Relaxed point defects in NaC2B4N3 (C2/c)

Each is one defect in a periodic cell, named by the atoms that it adds and removes. Nearby atoms may have rearranged, and its site needn't be the most stable one. Unless it was free, the lattice is the bulk crystal's, which may come from another functional.

One N vacancy (B48C24N35Na12, net moment 1 μB), relaxed in r2SCAN:
119
Lattice="1.1288 -6.6207 9.1178 -2.2577 0 -18.2356 10.3326 13.2413 -9.3133" pbc="T T T"
Na 4.582 7.636 -22.932
N 6.06 6.951 -20.671
B 6.06 8.432 -20.673
B 8.629 8.445 -20.746
N 7.339 9.156 -20.668
B 7.358 10.627 -20.684
B 8.617 12.81 -20.661
B 0.941 4.007 -20.591
C 2.239 4.778 -20.606
B 4.795 6.188 -20.613
C 3.484 6.933 -20.604
N 8.635 11.347 -20.647
Na 7.525 7.619 -18.416
Na 3.234 5.597 -18.338
N 5.977 8.511 -16.159
C 8.586 8.457 -16.197
B 7.265 9.235 -16.152
N 2.05 1.869 -16.133
B 0.751 2.536 -16.056
B 3.356 2.598 -16.084
N 3.399 4.066 -16.09
N 5.976 4.083 -16.07
B 4.691 4.796 -16.079
B 7.275 4.8 -16.139
N 4.703 6.278 -16.08
C 7.29 6.309 -16.137
B 5.978 7.045 -16.139
C 8.54 7.026 -16.148
B 8.534 11.425 -16.142
C -1.661 -0.263 -15.914
B -0.343 0.48 -15.855
Na 9.529 7.672 -13.867
Na 6.162 5.603 -13.811
Na 2.32 -0.969 -13.736
N 5.909 2.535 -11.559
N 4.613 4.726 -11.565
C 7.189 4.778 -11.554
C 7.189 6.215 -11.551
C 5.943 6.933 -11.552
B 5.937 8.445 -11.558
N 9.73 9.156 -11.586
B 9.712 10.627 -11.567
N 8.435 11.346 -11.615
N 0.792 -1.894 -11.49
C 3.368 -0.405 -11.477
C 2.123 0.313 -11.454
B 2.116 1.825 -11.459
B 4.62 1.824 -11.47
N 3.369 2.572 -11.464
B 3.368 4.005 -11.47
B 5.891 4.006 -11.539
B 4.633 6.188 -11.545
C 8.434 6.933 -11.542
B 8.441 8.445 -11.522
N 7.189 9.192 -11.54
N -0.453 -4.048 -11.429
B -0.453 -2.616 -11.417
B 0.812 -0.432 -11.448
N -0.452 0.331 -11.381
N 0.828 2.536 -11.366
Na 8.201 5.605 -9.292
Na 0.997 1.027 -9.135
B 5.85 2.604 -6.956
N 5.843 4.039 -6.955
N 8.39 4.081 -7.039
B 4.589 4.788 -6.959
B 7.092 4.792 -6.954
C 7.082 6.306 -6.968
N 9.659 6.288 -7.011
C 5.831 7.021 -6.97
B 8.391 7.055 -6.965
B 9.655 9.25 -7.004
N 9.667 10.689 -7.002
B -0.458 -4.002 -6.944
N 1.958 -2.634 -6.879
B 3.231 -1.866 -6.877
B 0.758 -1.82 -6.896
C 0.767 -0.312 -6.867
C 3.244 -0.34 -6.882
C 2.012 0.401 -6.87
B 4.564 0.413 -6.898
C 2.017 1.84 -6.867
N 4.597 1.881 -6.874
B 3.319 2.609 -6.892
N 3.297 4.084 -6.874
N 8.404 8.522 -6.94
N -0.51 -2.547 -6.841
Na 3.048 1.011 -4.617
Na -0.32 -1.035 -4.54
B 9.582 6.188 -2.484
C 10.893 6.933 -2.49
N 4.497 0.331 -2.369
B 4.497 1.813 -2.373
N 3.218 2.536 -2.383
N 5.776 2.535 -2.366
B 5.795 4.007 -2.386
B 8.317 4.005 -2.425
N 7.072 4.726 -2.355
B 0.677 -4.809 -2.264
B 1.976 -2.613 -2.271
N 3.253 -1.894 -2.263
C 0.678 -1.842 -2.26
C 0.677 -0.406 -2.286
B 3.232 -0.433 -2.304
C 1.922 0.313 -2.305
B 1.927 1.825 -2.301
Na 5.942 1.002 -0.12
Na 1.703 -0.871 -0.001
C 6.934 1.838 2.146
B 8.243 2.613 2.141
N 0.567 -4.72 2.242
B 3.146 -1.809 2.246
N 3.148 -0.316 2.249
C 5.721 -0.321 2.153
B 4.41 0.418 2.152
B 0.587 -6.184 2.258
B 1.848 -4.004 2.272
N 1.87 -2.527 2.258
B 0.595 -1.799 2.33
